Relaxed crystal structures

Sr2NiMnO6 (P-3m1), relaxed in r2SCAN+U:
{"group": "P-3m1", "cell": {"a": 5.42, "c": 4.78}, "sites": [["Sr", "2d", "1/3", "2/3", 0.716], ["Mn", "1a", 0, 0, 0], ["Ni", "1b", 0, 0, 0.5], ["O", "6i", 0.1545, 0.8455, 0.2549]]}

Ba2PbMnO6 (Fm-3m), relaxed in r2SCAN+U:
{"group": "Fm-3m", "cell": {"a": 8.182}, "sites": [["Ba", "8c", 0.25, 0.25, 0.25], ["Mn", "4a", 0, 0, 0], ["Pb", "4b", 0.5, 0.5, 0.5], ["O", "24e", 0.2361, 0, 0]]}
